Relaxed point defects in YAgO2 (P63/mmc)

Each is one defect in a periodic cell, named by the atoms that it adds and removes. Nearby atoms may have rearranged, and its site needn't be the most stable one. Unless it was free, the lattice is the bulk crystal's, which may come from another functional.

Sr in place of one Y atom (Ag18O36SrY17, charge +1), loosely relaxed in r2SCAN:
72
Lattice="10.5113 0 0 5.2556 9.103 0 0 0 12.4078" pbc="T T T"
Y 5.266 3.032 0.032
Y 10.541 6.054 0.014
Y 7.028 6.081 0.084
Y 8.76 9.084 0.079
O 6.983 8.109 0.968
O 3.5 2.042 1.091
O 6.933 2.067 1.086
O 8.812 5.034 1.061
O 12.309 5.031 1.05
O 5.241 5.053 1.093
O 10.556 8.061 1.06
O 9.794 1.297 1.194
O 14.278 9.074 1.196
Ag 6.957 8.131 3.03
Ag 6.969 2.044 3.139
Ag 3.555 2.062 3.134
Ag 5.248 4.995 3.136
Ag 8.832 5.031 3.119
Ag 12.266 5.057 3.113
Ag 10.569 8.05 3.119
Ag 10.247 1.808 3.161
Ag 14.072 8.426 3.162
O 7.003 8.097 5.098
O 3.536 2.035 5.172
O 7.013 2.021 5.186
O 10.533 2.042 5.159
O 5.262 5.027 5.174
O 8.807 5.054 5.17
O 12.25 5.068 5.166
O 10.54 8.055 5.17
O 14.013 8.063 5.159
Y 7.028 6.07 6.148
Y 8.771 9.089 6.148
Y 1.765 3.039 6.183
Y 5.276 3.026 6.245
Y 8.775 3.045 6.215
Y 3.51 6.059 6.187
Y 5.279 9.092 6.213
Y 12.265 9.088 6.215
Y 10.526 6.063 6.285
O 1.782 1.006 7.201
O 8.776 1.005 7.184
O 3.506 4.048 7.249
O 5.279 7.064 7.203
O 5.253 0.985 7.262
O 10.534 4.024 7.306
O 7.032 4.068 7.264
O 8.746 7.091 7.256
O 12.296 7.076 7.308
Ag 2.054 1.174 9.213
Ag 8.487 1.173 9.175
Ag 5.273 6.742 9.214
Ag 5.243 1.008 9.321
Ag 3.508 4.048 9.289
Ag 7.017 4.069 9.324
Ag 8.762 7.075 9.321
Ag 10.521 3.928 9.373
Ag 12.372 7.128 9.374
O 8.467 1.182 11.182
O 2.047 1.177 11.255
O 5.263 6.742 11.257
O 5.24 1.03 11.391
O 3.495 4.057 11.365
O 6.988 4.054 11.393
O 8.799 7.059 11.387
O 10.531 3.902 11.473
O 12.398 7.138 11.472
Sr 5.301 9.077 11.629
Y 6.957 0.094 12.386
Y 1.87 3.043 12.373
Y 8.655 3.033 12.386
Y 3.558 5.971 12.379

Sr in place of one Y atom (Ag38O76SrY37, charge -1), relaxed in r2SCAN:
152
Lattice="-3.5038 -6.0687 12.4078 -12.2632 -9.103 0 1.7519 -15.1717 0" pbc="T T T"
Y -8.752 -21.228 0.001
Y -10.51 -18.206 0.002
Y -7.003 -18.202 -0.001
Y -3.503 -18.204 0.002
Y -8.759 -15.177 0.001
Y -5.26 -15.168 0
Y -1.766 -15.17 0
Y -10.504 -12.149 -0.001
Y -7.008 -12.138 0.003
Y -0.007 -12.124 0.001
Y -8.745 -9.103 0
Y -5.251 -9.105 0
Y -1.751 -9.097 0
Y -3.508 -6.071 0.001
Sr 0 0.001 -0.001
O -8.748 -19.186 1.048
O -5.254 -19.217 1.048
O -10.512 -16.185 1.048
O -7.007 -16.183 1.048
O -3.535 -16.188 1.047
O -8.739 -13.173 1.048
O -5.256 -13.147 1.049
O -6.976 -10.122 1.047
O -3.5 -10.112 1.048
O -0.008 -10.083 1.046
O -5.255 -7.084 1.049
O -1.755 -7.079 1.049
O -3.525 -4.068 1.046
O -10.511 -22.059 1.088
O -0.166 -16.279 1.086
O -1.772 -13.136 1.062
O -10.345 -10.21 1.087
O -8.738 -7.069 1.062
O 0 -4.068 1.061
Ag -6.995 -22.243 3.111
Ag -10.513 -22.124 3.12
Ag -8.757 -19.209 3.102
Ag -5.256 -19.214 3.101
Ag -10.509 -16.185 3.102
Ag -7.009 -16.181 3.102
Ag -3.51 -16.183 3.102
Ag -0.108 -16.243 3.118
Ag -12.262 -13.163 3.11
Ag -8.755 -13.151 3.103
Ag -5.256 -13.149 3.102
Ag -1.768 -13.137 3.112
Ag -10.405 -10.178 3.119
Ag -7 -10.123 3.102
Ag -3.501 -10.116 3.101
Ag 0.003 -10.109 3.101
Ag -5.255 -7.079 3.102
Ag -1.753 -7.079 3.102
Ag -3.508 -4.051 3.102
O -7.011 -22.251 5.168
O -10.511 -22.245 5.173
O -12.26 -19.22 5.161
O -8.758 -19.219 5.162
O -5.26 -19.215 5.158
O -10.507 -16.182 5.159
O -7.007 -16.182 5.16
O -3.504 -16.178 5.161
O -0.004 -16.182 5.17
O -12.259 -13.146 5.167
O -8.76 -13.148 5.163
O -5.255 -13.149 5.161
O -1.752 -13.146 5.17
O -10.508 -10.117 5.173
O -7.01 -10.116 5.161
O -3.503 -10.119 5.158
O -5.255 -7.078 5.16
O -1.752 -7.079 5.16
O -3.503 -4.046 5.161
Y -10.511 -24.273 6.195
Y -12.263 -21.24 6.21
Y -8.76 -21.24 6.21
Y -5.255 -21.239 6.2
Y -10.51 -18.205 6.201
Y -7.008 -18.204 6.204
Y -3.504 -18.205 6.197
Y -12.263 -15.172 6.2
Y -8.758 -15.171 6.204
Y -5.257 -15.171 6.204
Y -1.752 -15.17 6.208
Y -10.511 -12.137 6.211
Y -7.007 -12.138 6.203
Y -3.505 -12.137 6.207
Y -8.76 -9.103 6.208
Y -5.255 -9.102 6.197
Y -1.752 -9.102 6.197
Y -3.504 -6.069 6.213
Y -1.752 -3.034 6.204
O -10.512 -26.296 7.247
O -12.263 -23.264 7.248
O -8.76 -23.264 7.248
O -10.511 -20.224 7.25
O -7.005 -20.226 7.247
O -3.507 -20.225 7.235
O -12.263 -17.196 7.238
O -8.76 -17.194 7.247
O -5.255 -17.194 7.245
O -1.756 -17.196 7.241
O -14.011 -14.161 7.238
O -10.511 -14.164 7.247
O -7.008 -14.16 7.248
O -3.507 -14.16 7.249
O -8.755 -11.127 7.25
O -5.257 -11.124 7.246
O -1.755 -11.122 7.247
O -7.004 -8.091 7.24
O -3.504 -8.097 7.235
Ag -10.507 -26.291 9.306
Ag -12.261 -23.263 9.306
Ag -8.76 -23.263 9.306
Ag -14.018 -20.233 9.307
Ag -10.513 -20.227 9.307
Ag -7.014 -20.219 9.306
Ag -3.61 -20.165 9.288
Ag -12.247 -17.206 9.296
Ag -8.759 -17.194 9.306
Ag -5.259 -17.192 9.305
Ag -1.753 -17.18 9.298
Ag -10.505 -14.16 9.307
Ag -7.006 -14.161 9.306
Ag -3.506 -14.157 9.306
Ag -13.907 -14.1 9.29
Ag -8.759 -11.128 9.307
Ag -5.258 -11.133 9.306
Ag -3.501 -8.219 9.287
Ag -7.02 -8.099 9.297
O -14.014 -26.274 11.347
O -5.276 -23.273 11.346
O -3.67 -20.132 11.321
O -12.243 -17.206 11.347
O -13.847 -14.063 11.322
O -3.503 -8.284 11.319
O -10.489 -26.274 11.361
O -12.26 -23.264 11.359
O -8.759 -23.259 11.359
O -14.006 -20.26 11.361
O -10.514 -20.231 11.36
O -7.038 -20.22 11.361
O -8.759 -17.195 11.359
O -5.276 -17.169 11.36
O -10.479 -14.154 11.361
O -7.007 -14.16 11.36
O -3.503 -14.158 11.359
O -5.267 -11.156 11.361
O -8.76 -11.125 11.36
Y -7.006 -18.204 12.405
Y -10.511 -12.138 12.406
Y -3.505 -12.137 12.406
Y -5.263 -9.114 12.406
